Relaxed structures from a DFT study of these cases:
- a large monolayer island on the (111) surface of Al3Sc; L12 structure, unreconstructed, the B step (close-packed, with a triangular microfacet) and the open step along [11-2]
- the B step (close-packed, with a triangular microfacet) on the (111) surface of Al3Sc; L12 structure, unreconstructed, one layer high
- the open step along [11-2] on the (111) surface of Al3Sc; L12 structure, unreconstructed, one layer high

They can include metastable forms, forms that only their symmetry keeps from distorting, and reference structures, such as a clean host or a free molecule. Many lattices were held, and may come from another functional.

A slab (62 Al and 20 Sc atoms), relaxed in PBEsol:
82
Lattice="5.7611 0 0 0 13.5109 0 0 0 29.4" pbc="T T F"
Al 0.044 5.013 6.105
Al 2.836 5.013 6.105
Al 1.44 7.391 6.279
Sc 4.321 7.382 6.5
Al 2.89 9.871 6.726
Al 5.751 9.871 6.726
Al 4.321 12.293 7.129
Sc 1.44 12.264 7.341
Al 0.013 1.224 7.596
Al 2.868 1.224 7.596
Al 1.44 3.603 7.997
Sc 4.321 3.679 8.227
Al 0.031 6.141 8.616
Al 2.849 6.141 8.616
Al 4.321 8.617 9.023
Sc 1.44 8.592 9.087
Al 2.906 11.044 9.427
Al 5.736 11.044 9.427
Al 1.44 0.012 9.877
Sc 4.321 13.497 9.929
Al 0.011 2.425 10.318
Al 2.87 2.425 10.318
Sc 1.44 4.893 10.788
Al 4.321 4.9 10.786
Al 0.002 7.366 11.233
Al 2.878 7.366 11.233
Al 1.44 9.835 11.648
Sc 4.321 9.826 11.646
Al 0 12.282 12.082
Al 2.881 12.282 12.082
Sc 1.44 1.227 12.521
Al 4.321 1.229 12.519
Al 0 3.672 12.962
Al 2.881 3.672 12.962
Al 1.44 6.135 13.403
Sc 4.321 6.132 13.394
Al 0.001 8.597 13.825
Al 2.879 8.597 13.825
Sc 1.44 11.059 14.26
Al 4.321 11.053 14.26
Al 0 0 14.7
Al 2.881 0 14.7
Al 1.44 2.458 15.14
Sc 4.321 2.452 15.14
Al 2.882 4.914 15.575
Al 5.76 4.914 15.575
Sc 1.44 7.379 16.006
Al 4.321 7.376 15.997
Al 0 9.838 16.438
Al 2.88 9.838 16.438
Al 1.44 12.282 16.881
Sc 4.321 12.284 16.879
Al 0 1.229 17.318
Al 2.88 1.229 17.318
Sc 1.44 3.685 17.754
Al 4.321 3.675 17.752
Al 2.883 6.145 18.167
Al 5.759 6.145 18.167
Al 1.44 8.611 18.614
Sc 4.321 8.618 18.612
Al 2.891 11.086 19.082
Al 5.751 11.086 19.082
Sc 1.44 0.014 19.471
Al 4.321 13.499 19.523
Al 0.025 2.467 19.973
Al 2.855 2.467 19.973
Sc 4.321 4.918 20.313
Al 1.44 4.894 20.377
Al 2.912 7.37 20.784
Al 5.73 7.37 20.784
Sc 1.44 9.832 21.173
Al 4.321 9.908 21.403
Al 2.893 12.287 21.804
Al 5.748 12.287 21.804
Sc 4.321 1.247 22.059
Al 1.44 1.218 22.271
Al 0.01 3.64 22.674
Al 2.871 3.64 22.674
Sc 1.44 6.129 22.9
Al 4.321 6.12 23.121
Al 2.925 8.498 23.295
Al 5.717 8.498 23.295

A slab (44 Al and 14 Sc atoms), relaxed in PBEsol:
58
Lattice="5.7611 0 0 0 13.5109 0 0 0 24.2" pbc="T T F"
Al 2.92 6.243 6.106
Al 5.721 6.243 6.106
Al 4.321 8.618 6.288
Sc 1.44 8.611 6.51
Al 0.01 11.097 6.739
Al 2.87 11.097 6.739
Al 1.44 13.505 7.158
Sc 4.321 13.489 7.365
Al 2.894 2.453 7.605
Al 5.747 2.453 7.605
Al 4.321 4.833 7.998
Sc 1.44 4.907 8.226
Al 2.907 7.369 8.625
Al 5.734 7.369 8.625
Al 1.44 9.842 9.036
Sc 4.321 9.824 9.08
Al 0.023 12.268 9.451
Al 2.857 12.268 9.451
Sc 1.44 1.212 9.923
Al 4.321 1.244 9.899
Al 2.886 3.661 10.334
Al 5.755 3.661 10.334
Al 1.44 6.134 10.792
Sc 4.321 6.132 10.789
Al 2.883 8.603 11.241
Al 5.758 8.603 11.241
Sc 1.44 11.054 11.662
Al 4.321 11.057 11.672
Al 0 0 12.1
Al 2.881 0 12.1
Al 1.44 2.454 12.528
Sc 4.321 2.457 12.538
Al 0.003 4.907 12.959
Al 2.878 4.907 12.959
Sc 1.44 7.379 13.411
Al 4.321 7.377 13.408
Al 0.006 9.85 13.866
Al 2.875 9.85 13.866
Al 1.44 12.267 14.301
Sc 4.321 12.299 14.277
Al 2.904 1.243 14.749
Al 5.738 1.243 14.749
Sc 1.44 3.687 15.12
Al 4.321 3.669 15.164
Al 0.027 6.142 15.575
Al 2.854 6.142 15.575
Sc 4.321 8.604 15.974
Al 1.44 8.678 16.202
Al 0.014 11.058 16.595
Al 2.867 11.058 16.595
Sc 1.44 0.022 16.835
Al 4.321 0.006 17.042
Al 2.891 2.414 17.461
Al 5.751 2.414 17.461
Sc 4.321 4.9 17.69
Al 1.44 4.893 17.912
Al 0.04 7.268 18.094
Al 2.841 7.268 18.094

A slab (61 Al and 21 Sc atoms), relaxed in PBEsol:
82
Lattice="5.7611 0 0 0 13.5109 0 0 0 29.4" pbc="T T F"
Sc 0 4.911 6.013
Al 2.881 5.069 5.957
Al 1.406 7.4 6.362
Al 4.355 7.4 6.362
Al 0 9.825 6.733
Sc 2.881 9.814 6.93
Al 1.453 12.304 7.151
Al 4.308 12.304 7.151
Al 2.881 1.185 7.602
Sc 0 1.238 7.728
Al 1.47 3.663 8.08
Al 4.291 3.663 8.08
Al 0 6.152 8.592
Sc 2.881 6.137 8.706
Al 1.411 8.589 9.015
Al 4.35 8.589 9.015
Al 2.881 11.093 9.439
Sc 0 11.043 9.514
Al 1.456 13.499 9.854
Al 4.305 13.499 9.854
Al 0 2.46 10.317
Sc 2.881 2.453 10.339
Al 1.431 4.894 10.78
Al 4.33 4.894 10.78
Sc 0 7.362 11.23
Al 2.881 7.371 11.238
Al 1.44 9.823 11.658
Al 4.321 9.823 11.658
Al 0 12.285 12.083
Sc 2.881 12.28 12.08
Al 1.439 1.222 12.509
Al 4.322 1.222 12.509
Sc 0 3.676 12.956
Al 2.881 3.671 12.959
Al 1.439 6.135 13.398
Al 4.322 6.135 13.398
Al 0 8.598 13.834
Sc 2.881 8.599 13.836
Al 1.44 11.056 14.267
Al 4.321 11.056 14.267
Sc 0 0 14.7
Al 2.881 0 14.7
Al 1.44 2.455 15.133
Al 4.321 2.455 15.133
Al 0 4.913 15.566
Sc 2.881 4.912 15.564
Al 1.439 7.376 16.002
Al 4.322 7.376 16.002
Sc 0 9.835 16.444
Al 2.881 9.839 16.441
Al 1.439 12.289 16.891
Al 4.322 12.289 16.891
Al 0 1.226 17.317
Sc 2.881 1.231 17.32
Al 1.44 3.688 17.742
Al 4.321 3.688 17.742
Sc 0 6.149 18.17
Al 2.881 6.14 18.162
Al 1.431 8.617 18.62
Al 4.33 8.617 18.62
Al 0 11.051 19.083
Sc 2.881 11.058 19.061
Al 1.456 0.012 19.546
Al 4.305 0.012 19.546
Sc 0 2.468 19.886
Al 2.881 2.418 19.961
Al 1.411 4.922 20.385
Al 4.35 4.922 20.385
Sc 2.881 7.374 20.694
Al 0 7.359 20.808
Al 1.47 9.848 21.32
Al 4.291 9.848 21.32
Sc 0 12.273 21.672
Al 2.881 12.326 21.798
Al 1.453 1.207 22.249
Al 4.308 1.207 22.249
Sc 2.881 3.697 22.47
Al 0 3.686 22.667
Al 1.406 6.111 23.038
Al 4.355 6.111 23.038
Al 2.881 8.442 23.443
Sc 0 8.6 23.387

A slab (43 Al and 15 Sc atoms), relaxed in PBEsol:
58
Lattice="5.7611 0 0 0 13.5109 0 0 0 24.2" pbc="T T F"
Sc 2.881 6.133 6.016
Al 0 6.279 5.965
Al 1.475 8.622 6.369
Al 4.286 8.622 6.369
Al 2.881 11.046 6.75
Sc 0 11.035 6.942
Al 1.427 0.013 7.169
Al 4.334 0.013 7.169
Al 0 2.41 7.613
Sc 2.881 2.465 7.725
Al 1.413 4.891 8.086
Al 4.348 4.891 8.086
Al 2.881 7.379 8.601
Sc 0 7.371 8.704
Al 1.468 9.817 9.033
Al 4.293 9.817 9.033
Al 0 12.312 9.46
Sc 2.881 12.268 9.524
Al 1.426 1.216 9.866
Al 4.335 1.216 9.866
Sc 0 3.685 10.332
Al 2.881 3.688 10.319
Al 1.448 6.13 10.787
Al 4.313 6.13 10.787
Al 0 8.61 11.248
Sc 2.881 8.603 11.239
Al 1.441 11.055 11.692
Al 4.32 11.055 11.692
Sc 0 0 12.1
Al 2.881 0 12.1
Al 1.441 2.456 12.508
Al 4.32 2.456 12.508
Al 0 4.901 12.952
Sc 2.881 4.908 12.961
Al 1.448 7.381 13.413
Al 4.313 7.381 13.413
Sc 0 9.826 13.868
Al 2.881 9.823 13.881
Al 1.426 12.295 14.334
Al 4.335 12.295 14.334
Al 0 1.199 14.74
Sc 2.881 1.243 14.676
Al 1.468 3.694 15.167
Al 4.293 3.694 15.167
Sc 0 6.14 15.496
Al 2.881 6.131 15.599
Al 1.413 8.62 16.114
Al 4.348 8.62 16.114
Sc 2.881 11.046 16.475
Al 0 11.101 16.587
Al 1.427 13.498 17.031
Al 4.334 13.498 17.031
Sc 0 2.476 17.258
Al 2.881 2.465 17.45
Al 1.475 4.889 17.831
Al 4.286 4.889 17.831
Al 0 7.232 18.235
Sc 2.881 7.378 18.184

A slab (47 Al and 15 Sc atoms), relaxed in PBEsol:
62
Lattice="9.9785 0 0 3.3262 6.2227 0 0 0 28.3" pbc="T T F"
Al 5.814 4.935 6.027
Al 10.925 4.978 6.01
Sc 8.353 6.131 6.472
Al 9.977 0.015 6.555
Al 7.491 1.334 6.946
Al 2.507 1.354 6.942
Al 4.961 2.666 7.434
Sc 9.97 2.714 7.589
Al 2.527 4.004 8.045
Al 7.456 3.949 8.068
Al 10.004 5.341 8.662
Sc 4.981 5.296 8.793
Al 4.144 0.436 9.186
Al 9.133 0.434 9.202
Al 1.664 1.786 9.747
Sc 6.639 1.771 9.789
Al 4.138 3.085 10.3
Al 9.146 3.106 10.312
Al 6.664 4.424 10.866
Sc 11.636 4.438 10.89
Al 4.141 5.776 11.433
Al 9.146 5.772 11.414
Sc 3.323 0.883 11.951
Al 8.314 0.886 11.964
Al 5.814 2.219 12.512
Al 10.813 2.22 12.513
Al 3.315 3.546 13.064
Sc 8.315 3.555 13.052
Al 5.819 4.889 13.606
Al 10.811 4.885 13.611
Sc 0 0 14.15
Al 4.989 0 14.15
Al 2.494 1.337 14.689
Al 7.485 1.334 14.694
Sc 4.99 2.668 15.248
Al 9.99 2.677 15.236
Al 2.492 4.002 15.787
Al 7.491 4.004 15.788
Al 4.991 5.336 16.336
Sc 9.981 5.34 16.349
Al 9.164 0.446 16.867
Al 4.159 0.451 16.886
Sc 1.669 1.785 17.41
Al 6.641 1.798 17.434
Al 4.158 3.117 17.988
Al 9.167 3.138 18
Sc 6.666 4.452 18.511
Al 11.64 4.437 18.553
Al 4.172 5.788 19.098
Al 9.16 5.786 19.114
Sc 8.323 0.927 19.507
Al 3.3 0.882 19.638
Al 5.849 2.273 20.232
Al 10.778 2.219 20.255
Sc 3.334 3.508 20.711
Al 8.344 3.556 20.866
Al 5.813 4.889 21.354
Al 10.798 4.868 21.358
Al 3.328 6.208 21.745
Sc 4.952 0.092 21.828
Al 2.379 1.245 22.29
Al 7.49 1.288 22.273

A slab (35 Al and 11 Sc atoms), relaxed in PBEsol:
46
Lattice="9.9785 0 0 3.3262 6.2227 0 0 0 24" pbc="T T F"
Al 7.593 4.083 6.05
Al 2.499 4.04 6.071
Sc 5.027 5.243 6.498
Al 9.972 5.343 6.606
Al 4.162 0.444 6.984
Al 9.157 0.466 6.975
Al 1.628 1.776 7.468
Sc 6.643 1.821 7.618
Al 4.134 3.065 8.106
Al 9.175 3.107 8.086
Al 6.673 4.448 8.697
Sc 11.628 4.408 8.821
Al 4.143 5.768 9.219
Al 9.135 5.773 9.248
Sc 3.314 0.884 9.811
Al 8.317 0.896 9.788
Al 5.82 2.221 10.339
Al 10.791 2.196 10.336
Al 3.343 3.544 10.892
Sc 8.307 3.551 10.93
Al 5.818 4.889 11.446
Al 10.799 4.889 11.471
Sc 0 0 12
Al 4.989 0 12
Al 2.505 1.334 12.529
Al 7.487 1.333 12.554
Sc 4.998 2.672 13.07
Al 9.962 2.678 13.108
Al 2.514 4.026 13.664
Al 7.484 4.001 13.661
Al 4.988 5.327 14.212
Sc 9.991 5.338 14.189
Al 4.169 0.449 14.752
Al 9.162 0.454 14.781
Sc 1.676 1.815 15.179
Al 6.632 1.775 15.303
Al 4.129 3.116 15.914
Al 9.17 3.158 15.894
Sc 6.661 4.402 16.382
Al 11.677 4.446 16.532
Al 4.148 5.757 17.025
Al 9.143 5.778 17.016
Al 3.332 0.879 17.394
Sc 8.278 0.98 17.502
Al 10.806 2.183 17.929
Al 5.712 2.139 17.95

A slab (46 Al and 16 Sc atoms), relaxed in PBEsol:
62
Lattice="9.9785 0 0 3.3262 6.2227 0 0 0 28.3" pbc="T T F"
Sc 10.795 4.846 6.053
Al 5.721 4.978 6.146
Al 9.954 0.031 6.443
Al 5.018 0.08 6.511
Al 7.492 1.333 6.944
Sc 2.475 1.362 7.109
Al 5.03 2.661 7.434
Al 9.96 2.624 7.559
Al 2.562 4.011 8.088
Sc 7.5 3.996 8.149
Al 9.978 5.333 8.682
Al 4.989 5.343 8.752
Al 4.174 0.443 9.229
Sc 9.155 0.416 9.276
Al 6.643 1.764 9.724
Al 1.666 1.784 9.794
Sc 4.164 3.104 10.337
Al 9.153 3.095 10.313
Al 6.655 4.435 10.872
Al 11.645 4.434 10.871
Al 4.161 5.773 11.443
Sc 9.149 5.771 11.419
Al 3.328 0.887 11.974
Al 8.315 0.88 11.971
Al 5.821 2.216 12.508
Sc 10.81 2.223 12.51
Al 3.326 3.555 13.063
Al 8.317 3.554 13.061
Sc 5.824 4.884 13.607
Al 10.81 4.888 13.604
Al 0 0 14.15
Al 4.989 0 14.15
Al 2.495 1.334 14.696
Sc 7.481 1.339 14.693
Al 4.988 2.669 15.239
Al 9.979 2.668 15.237
Sc 2.494 3.999 15.79
Al 7.483 4.006 15.792
Al 4.989 5.342 16.329
Al 9.976 5.336 16.326
Al 9.144 0.45 16.857
Sc 4.156 0.452 16.881
Al 1.66 1.789 17.429
Al 6.65 1.787 17.428
Al 4.151 3.128 17.987
Sc 9.141 3.118 17.963
Al 11.638 4.438 18.506
Al 6.662 4.459 18.576
Sc 4.15 5.806 19.024
Al 9.131 5.779 19.071
Al 8.315 0.88 19.548
Al 3.327 0.89 19.618
Sc 5.805 2.226 20.151
Al 10.743 2.212 20.212
Al 3.344 3.599 20.741
Al 8.274 3.561 20.866
Sc 10.83 4.861 21.191
Al 5.813 4.889 21.356
Al 8.287 6.143 21.789
Al 3.351 6.192 21.857
Al 7.583 1.244 22.154
Sc 2.509 1.376 22.247

A slab (34 Al and 12 Sc atoms), relaxed in PBEsol:
46
Lattice="9.9785 0 0 3.3262 6.2227 0 0 0 24" pbc="T T F"
Sc 7.469 3.955 6.077
Al 2.394 4.091 6.162
Al 5.012 5.416 6.532
Al 9.953 5.364 6.471
Al 4.162 0.444 6.965
Sc 9.127 0.475 7.13
Al 1.704 1.774 7.456
Al 6.634 1.739 7.588
Al 9.211 3.121 8.114
Sc 4.171 3.111 8.166
Al 6.648 4.445 8.708
Al 11.642 4.455 8.777
Al 4.171 5.78 9.255
Sc 9.15 5.753 9.299
Al 3.316 0.882 9.752
Al 8.315 0.899 9.823
Al 5.819 2.211 10.345
Sc 10.813 2.221 10.356
Al 8.317 3.549 10.904
Al 3.326 3.551 10.896
Sc 5.821 4.884 11.449
Al 10.811 4.888 11.48
Al 0 0 12
Al 4.989 0 12
Al 2.493 1.334 12.52
Sc 7.483 1.339 12.551
Al 4.988 2.673 13.096
Al 9.979 2.671 13.104
Sc 2.492 4.001 13.644
Al 7.486 4.012 13.655
Al 4.989 5.323 14.177
Al 9.989 5.341 14.248
Al 9.134 0.443 14.745
Sc 4.154 0.469 14.701
Al 1.663 1.767 15.223
Al 6.656 1.778 15.292
Sc 9.134 3.112 15.834
Al 4.093 3.101 15.886
Al 6.67 4.483 16.412
Al 11.601 4.449 16.544
Sc 4.178 5.748 16.87
Al 9.143 5.779 17.035
Al 8.293 0.807 17.468
Al 3.352 0.859 17.529
Al 10.911 2.132 17.838
Sc 5.836 2.267 17.923

A slab (68 Al and 22 Sc atoms), relaxed in PBEsol:
90
Lattice="9.9785 0 0 -1.6631 8.956 0 0 0 28.6" pbc="T T F"
Al 3.327 5.328 6.036
Al 8.43 5.339 6.006
Sc 5.868 6.564 6.324
Al 0.83 6.653 6.404
Al 8.344 8.036 6.608
Al 3.35 8.055 6.619
Al 7.483 0.487 6.921
Sc 2.501 0.453 7.152
Al 5.003 1.833 7.33
Al 0.003 1.886 7.313
Al 2.453 3.252 7.718
Sc 7.472 3.26 7.814
Al 0.023 4.616 8.138
Al 4.966 4.582 8.16
Al 7.507 6.022 8.586
Sc 2.486 6.006 8.741
Al 4.981 7.424 8.937
Al -0.019 7.389 8.979
Al 2.528 8.811 9.339
Sc 7.486 8.787 9.401
Al 1.647 1.242 9.726
Al 6.643 1.219 9.681
Sc 4.15 2.618 10.121
Al 9.147 2.619 10.078
Al 1.651 3.986 10.495
Al 6.649 4.004 10.482
Sc -0.839 5.397 10.905
Al 4.176 5.385 10.889
Al 1.652 6.791 11.297
Al 6.649 6.786 11.265
Sc 4.156 8.174 11.64
Al -0.836 8.179 11.656
Al 3.329 0.616 12.022
Al 8.301 0.621 12.012
Sc 0.825 2.003 12.394
Al 5.82 2.002 12.387
Al 3.324 3.392 12.782
Al 8.312 3.39 12.774
Al 0.825 4.776 13.172
Sc 5.823 4.782 13.157
Al 3.328 6.173 13.551
Al 8.314 6.176 13.55
Sc 0.833 7.565 13.931
Al 5.814 7.562 13.924
Al 0 0 14.3
Al 4.989 0 14.3
Al 2.501 1.394 14.676
Sc 7.483 1.391 14.669
Al 0.002 2.78 15.05
Al 4.988 2.783 15.049
Sc 2.493 4.174 15.443
Al 7.491 4.18 15.428
Al 0.004 5.565 15.826
Al 4.992 5.564 15.818
Al 2.495 6.954 16.213
Sc 7.491 6.953 16.206
Al 0.014 8.335 16.588
Al 4.987 8.34 16.578
Al 9.151 0.777 16.944
Sc 4.16 0.782 16.96
Al 1.667 2.17 17.335
Al 6.664 2.165 17.303
Al 4.14 3.571 17.711
Sc 9.154 3.559 17.695
Al 1.666 4.952 18.118
Al 6.665 4.97 18.105
Al -0.831 6.337 18.522
Sc 4.165 6.338 18.479
Al 1.672 7.737 18.919
Al 6.668 7.714 18.874
Sc 0.829 0.169 19.199
Al 5.787 0.145 19.261
Al 8.334 1.567 19.621
Al 3.334 1.532 19.663
Sc 5.829 2.95 19.859
Al 0.808 2.934 20.014
Al 3.349 4.374 20.44
Al 8.292 4.34 20.462
Sc 0.843 5.696 20.786
Al 5.862 5.704 20.882
Al 3.312 7.123 21.27
Al 8.312 7.07 21.287
Sc 5.815 8.503 21.448
Al 0.832 8.469 21.679
Al -0.029 0.92 21.992
Al 4.965 0.901 21.981
Al 7.486 2.303 22.196
Sc 2.447 2.392 22.276
Al -0.115 3.617 22.594
Al 4.989 3.628 22.564

A slab (50 Al and 16 Sc atoms), relaxed in PBEsol:
66
Lattice="9.9785 0 0 -1.6631 8.956 0 0 0 24.1" pbc="T T F"
Al 5.096 4.719 6.029
Al -0.002 4.703 6.069
Sc 2.539 5.943 6.349
Al 7.474 6.034 6.436
Al 5.015 7.416 6.635
Al 0.021 7.435 6.65
Al 2.492 8.821 6.946
Sc 7.486 8.789 7.18
Al 6.654 1.268 7.337
Al 1.671 1.213 7.363
Al 9.099 2.629 7.747
Sc 4.144 2.642 7.829
Al 1.641 3.967 8.189
Al 6.673 3.995 8.162
Al 4.181 5.401 8.613
Sc -0.843 5.392 8.76
Al 1.655 6.807 8.967
Al 6.634 6.773 9.013
Al -0.803 8.192 9.373
Sc 4.161 8.17 9.416
Al 3.322 0.605 9.715
Al 8.297 0.626 9.755
Sc 0.825 2.003 10.135
Al 5.822 2.002 10.103
Al 3.328 3.388 10.501
Al 8.302 3.37 10.516
Al 0.855 4.775 10.905
Sc 5.809 4.787 10.928
Al 3.329 6.179 11.297
Al 8.302 6.18 11.323
Sc 0.838 7.561 11.669
Al 5.808 7.568 11.698
Al 0 0 12.05
Al 4.989 0 12.05
Al 2.507 1.388 12.402
Sc 7.478 1.395 12.431
Al 0.014 2.776 12.777
Al 4.987 2.777 12.803
Sc 2.506 4.169 13.172
Al 7.46 4.181 13.195
Al 0.014 5.586 13.584
Al 4.988 5.568 13.599
Al 2.493 6.954 13.997
Sc 7.49 6.953 13.965
Al 0.019 8.33 14.345
Al 4.993 8.351 14.385
Sc 4.154 0.786 14.684
Al 9.119 0.764 14.727
Al 6.66 2.149 15.133
Al 1.681 2.183 15.087
Sc 9.159 3.564 15.34
Al 4.135 3.555 15.487
Al 1.643 4.961 15.938
Al 6.674 4.989 15.911
Sc 4.171 6.314 16.271
Al -0.783 6.327 16.353
Al 6.644 7.743 16.737
Al 1.662 7.688 16.763
Sc 0.83 0.167 16.92
Al 5.824 0.135 17.154
Al 8.294 1.521 17.45
Al 3.301 1.54 17.465
Al 0.841 2.922 17.664
Sc 5.776 3.013 17.751
Al 8.317 4.253 18.031
Al 3.22 4.237 18.071

A slab (67 Al and 23 Sc atoms), relaxed in PBEsol:
90
Lattice="9.9785 0 0 -1.6631 8.956 0 0 0 28.6" pbc="T T F"
Sc 8.311 5.258 6.041
Al 3.189 5.338 6.134
Al 0.802 6.725 6.263
Al 5.856 6.732 6.345
Al 8.303 8.079 6.588
Sc 3.319 8.028 6.79
Al 2.502 0.508 6.983
Al 7.496 0.474 6.96
Al 4.997 1.846 7.371
Sc -0.006 1.864 7.484
Al 2.544 3.196 7.685
Al 7.472 3.2 7.781
Al 0.071 4.633 8.156
Sc 5.005 4.629 8.241
Al 7.482 6.028 8.599
Al 2.492 6.04 8.674
Sc 0.002 7.394 9.032
Al 5.026 7.425 8.978
Al 7.473 8.782 9.326
Al 2.489 8.826 9.363
Al 1.675 1.217 9.711
Sc 6.666 1.225 9.79
Al 4.157 2.605 10.073
Al 9.149 2.626 10.107
Sc 1.669 3.996 10.498
Al 6.664 4.003 10.493
Al -0.83 5.388 10.878
Al 4.163 5.391 10.886
Al 1.659 6.79 11.287
Sc 6.653 6.783 11.274
Al -0.835 8.18 11.646
Al 4.156 8.181 11.65
Sc 3.324 0.622 12.021
Al 8.322 0.609 12.026
Al 0.832 2.006 12.401
Al 5.819 2.006 12.406
Al 3.325 3.393 12.773
Sc 8.316 3.394 12.777
Al 0.833 4.781 13.162
Al 5.825 4.781 13.166
Sc 3.331 6.171 13.544
Al 8.319 6.173 13.543
Al 0.831 7.566 13.925
Al 5.825 7.565 13.924
Sc 0 0 14.3
Al 4.989 0 14.3
Al 2.491 1.391 14.676
Al 7.484 1.389 14.675
Al -0.003 2.783 15.057
Sc 4.984 2.785 15.056
Al 2.49 4.175 15.434
Al 7.482 4.175 15.438
Sc -0.001 5.562 15.823
Al 4.991 5.563 15.827
Al 2.496 6.95 16.194
Al 7.483 6.95 16.199
Al -0.007 8.347 16.574
Sc 4.991 8.334 16.579
Al 4.16 0.775 16.95
Al 9.151 0.776 16.954
Sc 1.662 2.173 17.326
Al 6.656 2.166 17.313
Al 4.153 3.565 17.714
Al 9.146 3.568 17.722
Al 1.652 4.953 18.107
Sc 6.647 4.96 18.102
Al -0.833 6.33 18.493
Al 4.158 6.351 18.527
Sc 1.65 7.731 18.81
Al 6.641 7.739 18.889
Al 5.826 0.13 19.237
Al 0.842 0.174 19.274
Al 3.289 1.531 19.622
Sc 8.313 1.562 19.568
Al 5.823 2.916 19.926
Al 0.833 2.928 20.001
Sc 3.31 4.327 20.359
Al 8.245 4.323 20.444
Al 0.843 5.756 20.819
Al 5.772 5.76 20.915
Sc 8.322 7.092 21.116
Al 3.318 7.11 21.229
Al 5.813 8.448 21.617
Al 0.819 8.482 21.64
Sc 4.996 0.928 21.81
Al 0.012 0.877 22.012
Al 2.459 2.224 22.255
Al 7.513 2.231 22.337
Al 5.126 3.618 22.466
Sc 0.005 3.698 22.559

A slab (49 Al and 17 Sc atoms), relaxed in PBEsol:
66
Lattice="9.9785 0 0 -1.6631 8.956 0 0 0 24.1" pbc="T T F"
Sc 4.982 4.638 6.06
Al -0.144 4.718 6.158
Al 7.453 6.105 6.287
Al 2.526 6.115 6.367
Al 4.974 7.458 6.611
Sc -0.008 7.409 6.813
Al 2.506 8.809 6.983
Al 7.491 8.845 7.011
Al 1.67 1.227 7.395
Sc 6.646 1.247 7.502
Al 9.194 2.577 7.71
Al 4.15 2.588 7.806
Al 6.723 4.016 8.172
Sc 1.676 4.015 8.258
Al 4.156 5.41 8.624
Al -0.835 5.425 8.702
Al 1.698 6.805 9.005
Sc 6.655 6.779 9.049
Al -0.836 8.207 9.392
Al 4.147 8.166 9.354
Al 8.325 0.599 9.737
Sc 3.338 0.61 9.801
Al 0.832 1.991 10.097
Al 5.817 2.014 10.126
Al 3.331 3.391 10.52
Sc 8.317 3.382 10.515
Al 0.835 4.779 10.914
Al 5.819 4.779 10.902
Sc 3.325 6.173 11.3
Al 8.309 6.176 11.322
Al 0.829 7.567 11.679
Al 5.818 7.565 11.67
Sc 0 0 12.05
Al 4.989 0 12.05
Al 2.497 1.391 12.43
Al 7.486 1.389 12.421
Al 0.007 2.78 12.778
Sc 4.99 2.783 12.8
Al 2.496 4.177 13.198
Al 7.481 4.177 13.186
Sc -0.002 5.574 13.585
Al 4.985 5.565 13.58
Al 2.498 6.942 13.974
Al 7.484 6.964 14.003
Sc 4.978 8.346 14.299
Al -0.009 8.357 14.363
Al 9.152 0.749 14.708
Al 4.168 0.79 14.746
Sc 1.661 2.177 15.051
Al 6.617 2.151 15.095
Al 9.15 3.531 15.398
Al 4.16 3.546 15.476
Sc 6.639 4.941 15.842
Al 1.592 4.94 15.928
Al 4.165 6.368 16.294
Al -0.879 6.379 16.39
Sc 1.669 7.709 16.598
Al 6.645 7.729 16.705
Al 0.824 0.111 17.089
Al 5.809 0.147 17.117
Sc 8.323 1.547 17.287
Al 3.341 1.498 17.489
Al 5.789 2.841 17.733
Al 0.863 2.851 17.813
Al 8.46 4.238 17.942
Sc 3.334 4.318 18.04
